Relaxed structures: Cu(111) on BaO-ended BaSnO3(001) (cubic perovskite structure)

The metal film is strained to fit the substrate, and the learned potential PET-MAD placed it. DFT then relaxed the substrate's upper half and the film's two nearest planes, with the rest of the film rigid.

The substrate's slab alone (10 Ba, 30 O and 10 Sn atoms), relaxed in r2SCAN+rVV10:
50
Lattice="4.1183 8.2366 0 -8.2366 4.1183 0 0 0 25.9818" pbc="T T F"
O -4.118 2.059 5.5
Sn -2.059 2.059 5.517
O 0 2.059 5.5
O -6.177 4.118 5.5
O -2.059 4.118 5.5
O 2.06 4.118 5.5
Sn -6.177 6.177 5.517
O -4.118 6.177 5.5
Sn -2.059 6.177 5.517
O 0 6.177 5.5
Sn 2.059 6.177 5.517
O -2.059 8.236 5.5
O 2.06 8.236 5.5
O -4.118 10.296 5.5
Sn -2.059 10.295 5.517
Ba 0 0 7.528
O -2.059 2.059 7.528
Ba -4.118 4.118 7.528
Ba 0 4.118 7.528
O -6.178 6.178 7.528
O -2.059 6.178 7.528
O 2.059 6.178 7.528
Ba -4.118 8.237 7.528
Ba 0 8.237 7.528
O -2.059 10.296 7.528
O -4.118 2.059 9.591
Sn -2.059 2.059 9.621
O 0 2.059 9.591
O -6.177 4.118 9.591
O -2.059 4.118 9.591
O 2.059 4.118 9.591
Sn -6.178 6.177 9.621
O -4.118 6.177 9.591
Sn -2.059 6.177 9.621
O 0 6.177 9.591
Sn 2.059 6.177 9.621
O -2.059 8.237 9.591
O 2.059 8.237 9.591
O -4.118 10.296 9.591
Sn -2.059 10.296 9.621
Ba 0 0 11.536
Ba -4.119 4.118 11.536
Ba 0 4.118 11.536
Ba -4.119 8.236 11.536
Ba 0 8.236 11.536
O -2.059 2.059 11.656
O -6.177 6.178 11.656
O -2.059 6.178 11.656
O 2.059 6.178 11.656
O -2.059 10.296 11.656

The strained film alone (60 Cu atoms), relaxed in r2SCAN+rVV10:
60
Lattice="4.1183 8.2366 0 -8.2366 4.1183 0 0 0 25.9818" pbc="T T F"
Cu -0.981 0.896 13.889
Cu -2.903 2.544 13.889
Cu -0.432 3.367 13.889
Cu -4.825 4.191 13.889
Cu 2.039 4.191 13.889
Cu -2.354 5.015 13.889
Cu -6.747 5.838 13.889
Cu 0.117 5.838 13.889
Cu -4.276 6.662 13.889
Cu 2.588 6.662 13.889
Cu -1.805 7.486 13.889
Cu 0.666 8.309 13.889
Cu -3.727 9.133 13.889
Cu -1.256 9.957 13.889
Cu -3.178 11.604 13.889
Cu 0.034 1.968 15.905
Cu -4.359 2.791 15.905
Cu -1.888 3.615 15.905
Cu -6.281 4.439 15.905
Cu 0.583 4.439 15.905
Cu -3.81 5.262 15.905
Cu -1.339 6.086 15.905
Cu -5.731 6.91 15.905
Cu 1.132 6.91 15.905
Cu -3.261 7.733 15.905
Cu 3.603 7.733 15.905
Cu -0.79 8.557 15.905
Cu -5.182 9.381 15.905
Cu 1.681 9.381 15.905
Cu -2.711 10.204 15.905
Cu -1.423 2.221 17.935
Cu -5.816 3.045 17.935
Cu 1.048 3.045 17.935
Cu -3.345 3.868 17.935
Cu -7.738 4.692 17.935
Cu -0.874 4.692 17.935
Cu -5.267 5.516 17.935
Cu 1.597 5.516 17.935
Cu -2.796 6.339 17.935
Cu -0.325 7.163 17.935
Cu -4.718 7.987 17.935
Cu 2.146 7.987 17.935
Cu -2.247 8.81 17.935
Cu 0.224 9.634 17.935
Cu -4.169 10.458 17.935
Cu -0.966 0.848 19.991
Cu -2.887 2.496 19.991
Cu -0.417 3.319 19.991
Cu -4.809 4.143 19.991
Cu 2.054 4.143 19.991
Cu -2.338 4.967 19.991
Cu -6.731 5.79 19.991
Cu 0.133 5.79 19.991
Cu -4.26 6.614 19.991
Cu 2.604 6.614 19.991
Cu -1.789 7.438 19.991
Cu 0.682 8.261 19.991
Cu -3.711 9.085 19.991
Cu -1.24 9.909 19.991
Cu -3.162 11.556 19.991
